Relaxed surfaces of Y17SbFe6O36 (P1)

Miller indices refer to the conventional cell with roughly a = 7.1 Å, b = 21.2 Å, c = 5.4 Å, alpha = 90.0°, beta = 90.0°, gamma = 102.9°. A slab's termination, or an adsorbate's site, needn't be the most stable one. Unless it was free, the lattice is the bulk crystal's, which may come from another functional.

A (010) slab (6 Fe, 36 O, 1 Sb and 17 Y atoms, net moment 30 μB), relaxed in r2SCAN with the first 34 atoms held:
60
Lattice="5.4314 0 0 -0.0067 7.1043 0 0 0 34.9885" pbc="T T F"
Fe 5.306 2.133 11.887
O 3.443 1.933 12.053
Y 2.417 3.954 12.643
O 3.647 5.817 12.791
O 0.934 5.533 13.015
Y 2.171 0.348 13.316
O 0.855 2.379 13.471
O 3.571 3.639 14.556
Y 4.881 5.676 14.732
O 3.657 0.491 15.009
O 0.94 0.204 15.232
Y 5.138 2.069 15.421
O 0.726 4.099 15.968
Fe 2.586 3.892 16.144
O 3.567 5.385 16.73
Y 2.422 0.239 16.868
O 3.437 2.564 17.191
O 0.717 1.875 17.721
Y 5.14 4.205 18.08
O 0.85 6.163 18.191
Fe 5.306 0.55 18.795
O 3.445 0.346 18.951
Y 2.427 2.373 19.534
O 3.658 4.24 19.693
O 0.943 3.949 19.919
Y 2.172 5.873 20.218
O 0.859 0.807 20.371
O 3.575 2.056 21.447
Y 4.891 4.093 21.637
O 3.652 6 21.92
O 0.936 5.735 22.121
Y 5.14 0.483 22.318
O 0.724 2.505 22.88
Fe 2.59 2.29 23.038
O 3.79 5.37 7.656
Y 4.887 0.265 8.101
O 3.699 2.046 8.197
O 0.888 1.871 8.368
Y 5.056 3.645 8.596
O 0.794 5.694 9.033
Fe 2.659 5.5 9.123
Y 2.392 1.858 9.906
O 3.598 6.983 9.885
O 3.446 4.159 10.245
O 0.699 3.499 10.857
Y 5.153 5.766 11.185
O 0.839 0.636 11.284
O 3.585 3.794 23.617
Y 2.439 5.743 23.759
O 3.437 0.947 24.06
O 0.726 0.262 24.633
Y 5.056 2.584 24.983
O 0.956 4.525 25.25
Fe 5.277 6.072 25.809
O 3.413 5.904 25.862
Y 2.248 0.713 26.339
O 3.391 2.711 26.38
O 0.852 2.378 26.786
Sb 2.015 3.997 26.989
O 0.779 6.512 27.271

A (010) slab (6 Fe, 36 O, 1 Sb and 17 Y atoms, net moment 30 μB), relaxed in r2SCAN with the first 34 atoms held:
60
Lattice="5.4314 0 0 -0.0067 7.1043 0 0 0 35.5663" pbc="T T F"
O 0.92 3.515 12.05
Y 5.117 5.367 12.247
O 0.708 0.285 12.809
Fe 2.574 0.07 12.967
O 3.552 1.557 13.578
Y 2.397 3.494 13.704
O 3.484 5.909 14.013
O 0.783 5.212 14.59
Y 5.125 0.403 14.89
O 0.745 2.358 14.914
Fe 5.32 3.863 15.611
O 3.487 3.746 15.685
Y 2.396 5.546 16.398
O 3.646 0.355 16.639
O 0.976 0.16 16.826
Sb 2.223 1.838 17.189
O 0.696 4.246 17.267
O 3.531 5.252 18.375
Y 4.907 0.12 18.545
O 3.663 2.022 18.817
O 0.978 1.8 19.011
Y 5.127 3.694 19.154
O 0.712 5.687 19.809
Fe 2.576 5.48 19.972
O 3.565 6.97 20.562
Y 2.429 1.831 20.712
O 3.443 4.135 20.991
O 0.732 3.452 21.551
Y 5.133 5.776 21.899
O 0.857 0.643 22.003
Fe 5.306 2.133 22.612
O 3.443 1.933 22.779
Y 2.417 3.954 23.368
O 3.647 5.817 23.516
O 0.665 7.043 7.868
O 0.77 3.868 8.129
Y 5.308 1.941 8.161
Fe 5.345 5.462 8.608
O 3.532 5.317 8.955
O 3.624 1.948 9.428
Y 2.357 0.024 9.52
O 0.963 1.755 9.968
Y 2.178 3.702 10.072
O 0.865 5.637 10.308
O 3.57 6.973 11.409
Y 4.875 1.886 11.584
O 3.633 3.762 11.83
O 0.932 5.554 23.784
Y 2.173 0.335 23.999
O 0.875 2.346 24.175
O 3.6 3.7 25.29
Y 4.906 5.631 25.525
O 3.69 0.466 25.621
Y 5.086 2.199 26.064
O 0.918 0.279 26.171
O 0.834 4.009 26.639
Fe 2.647 3.868 26.993
Y 2.606 0.284 27.431
O 3.498 5.463 27.472
O 3.402 2.286 27.723
